Relaxed structures from a DFT study of these cases:
- Ni (Fm-3m)
- pseudomorphic Ni on Ir(111)

They can include metastable forms and reference structures, such as a clean host or a free molecule. Learned potentials proposed many of the starting structures, and made any amorphous part.

Whole layers (Ir8Ni, net moment 1.2 μB), relaxed in r2SCAN+rVV10 with the first 2 atoms held:
9
Lattice="2.7111 0 0 1.3555 2.3478 0 0 0 37.5" pbc="T T F"
Ir 1.355 0.783 2
Ir 2.711 1.565 4.214
Ir 0 0 6.407
Ir 1.355 0.783 8.629
Ir 2.711 1.565 10.843
Ir 0 0 13.06
Ir 1.355 0.783 15.271
Ir 2.711 1.565 17.482
Ni 0 0 19.508

Whole layers (Ir8Ni, net moment 1.3 μB), relaxed in r2SCAN+rVV10 with the first 2 atoms held:
9
Lattice="2.7111 0 0 1.3555 2.3478 0 0 0 37.5" pbc="T T F"
Ir 1.355 0.783 2
Ir 2.711 1.565 4.214
Ir 0 0 6.408
Ir 1.355 0.783 8.63
Ir 2.711 1.565 10.844
Ir 0 0 13.062
Ir 1.355 0.783 15.27
Ir 2.711 1.565 17.479
Ni 1.355 0.783 19.509

Whole layers (Ir8Ni, net moment 0.5 μB), relaxed in PBEsol with the first 2 atoms held:
9
Lattice="2.7085 0 0 1.3542 2.3456 0 0 0 37.4648" pbc="T T F"
Ir 1.354 0.782 1.998
Ir 2.708 1.564 4.21
Ir 0 0 6.401
Ir 1.354 0.782 8.621
Ir 2.708 1.564 10.833
Ir 0 0 13.048
Ir 1.354 0.782 15.262
Ir 2.708 1.564 17.46
Ni 0 0 19.448

Whole layers (Ir8Ni, net moment 0.5 μB), relaxed in rev-vdW-DF2 with the first 2 atoms held:
9
Lattice="2.7288 0 0 1.3644 2.3632 0 0 0 37.7456" pbc="T T F"
Ir 1.364 0.788 2.013
Ir 2.729 1.575 4.241
Ir 0 0 6.449
Ir 1.364 0.788 8.685
Ir 2.729 1.575 10.914
Ir 0 0 13.146
Ir 1.364 0.788 15.376
Ir 2.729 1.575 17.59
Ni 0 0 19.601

Whole layers (Ir8Ni, net moment 0.7 μB), relaxed in RPBE with the first 2 atoms held:
9
Lattice="2.7481 0 0 1.374 2.3799 0 0 0 38.0126" pbc="T T F"
Ir 1.374 0.793 2.027
Ir 2.748 1.587 4.271
Ir 0 0 6.493
Ir 1.374 0.793 8.745
Ir 2.748 1.587 10.99
Ir 0 0 13.237
Ir 1.374 0.793 15.482
Ir 2.748 1.587 17.711
Ni 0 0 19.757

Whole layers (Ir8Ni2, net moment 1.8 μB), relaxed in r2SCAN+rVV10 with the first 2 atoms held:
10
Lattice="2.7111 0 0 1.3555 2.3478 0 0 0 37.5" pbc="T T F"
Ir 1.355 0.783 2
Ir 2.711 1.565 4.214
Ir 4.064 2.347 6.407
Ir 1.35 0.78 8.63
Ir 2.704 1.562 10.843
Ir 4.057 2.343 13.058
Ir 1.345 0.777 15.267
Ir 2.7 1.56 17.484
Ni 4.056 2.342 19.534
Ni 1.344 0.777 21.375

Whole layers (Ir8Ni2, net moment 1.8 μB), relaxed in r2SCAN+rVV10 with the first 2 atoms held:
10
Lattice="2.7111 0 0 1.3555 2.3478 0 0 0 37.5" pbc="T T F"
Ir 1.355 0.783 2
Ir 2.711 1.565 4.214
Ir 0 0 6.407
Ir 1.356 0.783 8.629
Ir 2.711 1.565 10.843
Ir 0 0 13.06
Ir 1.356 0.783 15.271
Ir 2.711 1.565 17.478
Ni 0 0 19.521
Ni 2.711 1.566 21.368

Whole layers (Ir8Ni2, net moment 1.3 μB), relaxed in PBEsol with the first 2 atoms held:
10
Lattice="2.7085 0 0 1.3542 2.3456 0 0 0 37.4648" pbc="T T F"
Ir 1.354 0.782 1.998
Ir 2.708 1.564 4.21
Ir 0.001 0 6.402
Ir 1.355 0.782 8.62
Ir 2.71 1.565 10.832
Ir 0.002 0.001 13.046
Ir 1.357 0.783 15.256
Ir 2.711 1.565 17.461
Ni 0.003 0.002 19.49
Ni 1.358 0.784 21.311

Whole layers (Ir8Ni2, net moment 1.3 μB), relaxed in rev-vdW-DF2 with the first 2 atoms held:
10
Lattice="2.7288 0 0 1.3644 2.3632 0 0 0 37.7456" pbc="T T F"
Ir 1.364 0.788 2.013
Ir 2.729 1.575 4.241
Ir 4.092 2.362 6.449
Ir 1.362 0.786 8.685
Ir 2.725 1.574 10.914
Ir 4.089 2.361 13.144
Ir 1.359 0.785 15.371
Ir 2.723 1.573 17.593
Ni 4.088 2.36 19.64
Ni 1.359 0.785 21.484

Whole layers (Ir8Ni2, net moment 1.4 μB), relaxed in RPBE with the first 2 atoms held:
10
Lattice="2.7481 0 0 1.374 2.3799 0 0 0 38.0126" pbc="T T F"
Ir 1.374 0.793 2.027
Ir 2.748 1.587 4.271
Ir 0 0 6.493
Ir 1.374 0.793 8.745
Ir 2.748 1.586 10.99
Ir 4.121 2.38 13.236
Ir 1.373 0.793 15.477
Ir 2.747 1.586 17.715
Ni 4.121 2.38 19.797
Ni 1.373 0.793 21.691

Whole layers (Ir8Ni3, net moment 2.6 μB), relaxed in r2SCAN+rVV10 with the first 2 atoms held:
11
Lattice="2.7111 0 0 1.3555 2.3478 0 0 0 37.5" pbc="T T F"
Ir 1.355 0.783 2
Ir 2.711 1.565 4.214
Ir 4.065 2.347 6.407
Ir 1.353 0.781 8.63
Ir 2.707 1.563 10.844
Ir 4.061 2.345 13.06
Ir 1.349 0.779 15.27
Ir 2.705 1.562 17.479
Ni 4.06 2.345 19.528
Ni 1.349 0.779 21.426
Ni 2.704 1.562 23.267

Whole layers (Ir8Ni3, net moment 2.6 μB), relaxed in r2SCAN+rVV10 with the first 2 atoms held:
11
Lattice="2.7111 0 0 1.3555 2.3478 0 0 0 37.5" pbc="T T F"
Ir 1.355 0.783 2
Ir 2.711 1.565 4.214
Ir 0.002 0.001 6.407
Ir 1.359 0.784 8.63
Ir 2.716 1.567 10.845
Ir 0.006 0.003 13.06
Ir 1.362 0.786 15.269
Ir 2.718 1.569 17.485
Ni 0.007 0.004 19.531
Ni 1.363 0.786 21.416
Ni 0.008 0.004 23.257

Whole layers (Ir8Ni3, net moment 1.9 μB), relaxed in PBEsol with the first 2 atoms held:
11
Lattice="2.7085 0 0 1.3542 2.3456 0 0 0 37.4648" pbc="T T F"
Ir 1.354 0.782 1.998
Ir 2.708 1.564 4.21
Ir 4.062 2.345 6.401
Ir 1.352 0.781 8.62
Ir 2.706 1.562 10.832
Ir 4.059 2.344 13.046
Ir 1.351 0.78 15.255
Ir 2.705 1.562 17.458
Ni 4.06 2.344 19.492
Ni 1.352 0.78 21.373
Ni 2.706 1.562 23.187

Whole layers (Ir8Ni3, net moment 1.9 μB), relaxed in rev-vdW-DF2 with the first 2 atoms held:
11
Lattice="2.7288 0 0 1.3644 2.3632 0 0 0 37.7456" pbc="T T F"
Ir 1.364 0.788 2.013
Ir 2.729 1.575 4.241
Ir 0.001 0 6.448
Ir 1.366 0.789 8.685
Ir 2.732 1.577 10.913
Ir 0.004 0.002 13.144
Ir 1.369 0.79 15.37
Ir 2.733 1.578 17.59
Ni 0.005 0.003 19.643
Ni 1.37 0.791 21.541
Ni 2.735 1.578 23.378

Whole layers (Ir8Ni3, net moment 2.1 μB), relaxed in RPBE with the first 2 atoms held:
11
Lattice="2.7481 0 0 1.374 2.3799 0 0 0 38.0126" pbc="T T F"
Ir 1.374 0.793 2.027
Ir 2.748 1.587 4.271
Ir 0.001 0.001 6.492
Ir 1.376 0.794 8.745
Ir 2.751 1.588 10.99
Ir 0.003 0.002 13.237
Ir 1.378 0.795 15.477
Ir 2.752 1.589 17.712
Ni 0.004 0.002 19.801
Ni 1.378 0.795 21.753
Ni 2.752 1.589 23.639

Whole layers (Ir8Ni, net moment 1.2 μB), relaxed in r2SCAN+rVV10 with the first 2 atoms held:
9
Lattice="2.7111 0 0 1.3555 2.3478 0 0 0 37.5" pbc="T T F"
Ir 1.355 0.783 2
Ir 2.711 1.565 4.214
Ir 0 0 6.409
Ir 1.355 0.782 8.631
Ir 2.711 1.565 10.846
Ir 0 0 13.058
Ir 1.355 0.782 15.268
Ni 2.71 1.565 17.332
Ir 4.066 2.347 19.316

Whole layers (Ir8Ni, net moment 1.5 μB), relaxed in r2SCAN+rVV10 with the first 2 atoms held:
9
Lattice="2.7111 0 0 1.3555 2.3478 0 0 0 37.5" pbc="T T F"
Ir 1.355 0.783 2
Ir 2.711 1.565 4.214
Ir 0 0 6.408
Ir 1.355 0.782 8.63
Ir 2.711 1.565 10.845
Ir 2.711 0 13.059
Ir 1.355 0.782 15.261
Ni 2.711 1.565 17.328
Ir 1.355 0.782 19.313

Whole layers (Ir8Ni, net moment 0.4 μB), relaxed in PBEsol with the first 2 atoms held:
9
Lattice="2.7085 0 0 1.3542 2.3456 0 0 0 37.4648" pbc="T T F"
Ir 1.354 0.782 1.998
Ir 2.708 1.564 4.21
Ir 0 0 6.402
Ir 1.354 0.782 8.62
Ir 2.708 1.563 10.834
Ir 4.062 2.345 13.047
Ir 1.353 0.781 15.252
Ni 2.708 1.563 17.282
Ir 4.062 2.345 19.26

Whole layers (Ir8Ni, net moment 0.5 μB), relaxed in rev-vdW-DF2 with the first 2 atoms held:
9
Lattice="2.7288 0 0 1.3644 2.3632 0 0 0 37.7456" pbc="T T F"
Ir 1.364 0.788 2.013
Ir 2.729 1.575 4.241
Ir 0 0 6.45
Ir 1.364 0.788 8.685
Ir 2.729 1.575 10.916
Ir 0 0 13.145
Ir 1.364 0.788 15.368
Ni 2.729 1.575 17.413
Ir 0 0 19.409

Whole layers (Ir8Ni, net moment 0.9 μB), relaxed in RPBE with the first 2 atoms held:
9
Lattice="2.7481 0 0 1.374 2.3799 0 0 0 38.0126" pbc="T T F"
Ir 1.374 0.793 2.027
Ir 2.748 1.587 4.271
Ir 0 0 6.494
Ir 1.374 0.793 8.745
Ir 2.748 1.586 10.991
Ir 4.121 2.38 13.235
Ir 1.373 0.793 15.47
Ni 2.747 1.586 17.559
Ir 4.121 2.379 19.586
